Relaxed point defects in MnHfLi2O4 (P4122)

Each is one defect in a periodic cell, named by the atoms that it adds and removes. Nearby atoms may have rearranged, and its site needn't be the most stable one. Unless it was free, the lattice is the bulk crystal's, which may come from another functional.

One O vacancy (Hf16Li32Mn16O63), relaxed in r2SCAN+U:
127
Lattice="-12.0746 0 0 0 -12.0746 0 18.112 18.112 9.0803" pbc="T T T"
Mn 0.037 -10.628 0.033
Hf -9.07 -7.485 0.003
Mn -6.053 -4.608 0.004
Li -9.066 -4.543 0.024
Li -3.013 -4.523 0.03
Li 0.017 -1.463 0.037
Li -2.997 -10.556 0.099
O -7.606 -6.08 0.063
O -1.565 -6.063 0.064
Hf -2.983 -1.405 0.071
O -7.584 -0.045 0.062
O -1.523 -0.011 0.101
O -10.52 -9.036 0.169
O -4.487 -9.01 0.168
O -10.505 -2.994 0.174
O -4.468 -2.976 0.159
O -3.073 -7.586 2.083
O 2.959 -7.634 2.107
O -3.068 -1.584 2.137
O 2.988 -1.57 2.087
O -6.017 -4.492 2.196
O 0.035 -4.491 2.202
Li 1.615 -0.074 2.239
O -6.018 1.563 2.199
Li -1.593 3.125 2.22
Mn -7.477 -6.035 2.263
Li -4.567 -6.041 2.269
Mn -1.44 -6.028 2.267
Li 1.466 -6.039 2.266
Hf -4.616 -3.027 2.259
Li -1.501 -2.975 2.285
Hf 1.432 -3.026 2.272
Li 4.525 -3.011 2.306
O -6.016 -1.564 2.337
O 0.05 -1.541 2.329
Mn -7.46 -0.005 2.272
Li -4.541 0 2.273
Mn -1.148 0.259 2.258
Li -7.548 3.008 2.257
Hf -4.621 3.028 2.269
Hf 1.417 2.998 2.263
O 0 4.429 2.328
O -6.024 4.483 2.335
O -3.064 -4.483 2.431
O 2.979 -4.481 2.438
O 2.948 1.536 2.443
O -3.048 1.595 2.416
Li -2.975 -1.485 4.312
O 1.515 2.94 4.332
O 1.56 -3.064 4.369
O 7.59 -3.067 4.358
O -1.524 0.058 4.406
O 7.597 2.981 4.365
Mn 0.001 -1.429 4.532
Mn 6.044 -1.433 4.538
O 4.486 0.043 4.477
Hf -3.006 1.433 4.513
Li 3.021 4.534 4.48
Mn -0.005 4.589 4.548
Mn 6.026 4.604 4.543
O -1.554 6.069 4.467
O 4.477 6.067 4.455
Hf -3.023 7.469 4.531
Li -0.002 7.499 4.549
Hf 3.013 7.463 4.544
Li 6.033 7.506 4.521
Li 3.012 -1.509 4.634
O 7.605 0.034 4.578
Hf 3.011 1.429 4.553
Li 6.039 1.473 4.553
Li 9.045 4.535 4.589
O 1.556 6.05 4.605
O 7.589 6.067 4.606
O 1.572 0.009 4.655
Li 0.023 1.463 4.735
O -1.581 3.003 4.726
O 4.44 2.997 4.719
O -1.569 9.025 4.696
O 4.468 9.016 4.711
O 9.095 1.547 6.619
O 3.054 7.597 6.632
O 9.088 7.603 6.628
O 3.045 1.579 6.651
O 5.999 4.485 6.733
O 6.003 10.52 6.733
O 12.026 10.523 6.743
Hf 4.588 3.034 6.825
Li 7.528 3.009 6.779
Hf 10.633 3.017 6.809
O 12.045 4.477 6.761
Li 4.564 6.04 6.849
Mn 7.464 6.037 6.808
Li 10.617 6.041 6.811
Mn 13.525 6.026 6.831
Hf 4.605 9.048 6.815
Li 13.57 9.04 6.82
Li 7.542 9.066 6.768
Hf 10.631 9.06 6.799
Li 4.579 12.083 6.808
Mn 7.481 12.072 6.794
Mn 13.505 12.068 6.826
O 6.003 7.593 6.897
O 12.039 7.592 6.873
Li 10.583 12.067 6.865
O 5.999 13.635 6.871
O 12.036 13.622 6.864
Li 13.588 3.026 6.977
O 3.059 4.488 7.034
O 9.089 4.461 6.968
O 3.045 10.51 6.963
O 9.085 10.507 7.001
O 10.5 9.08 8.906
O 16.527 9.113 8.899
O 10.506 15.108 8.903
O 16.559 15.139 8.929
O 7.614 5.99 8.983
O 13.648 6.014 9.046
O 7.582 12.031 9.021
O 13.613 12.051 9.009
Li 9.06 7.524 9.051
Mn 12.078 7.469 9.074
Li 12.061 10.594 9.075
Li 18.095 10.601 9.078
Hf 15.078 10.652 9.062
Mn 6.038 13.51 9.073
Li 12.09 16.647 9.078
Hf 9.066 16.662 9.068
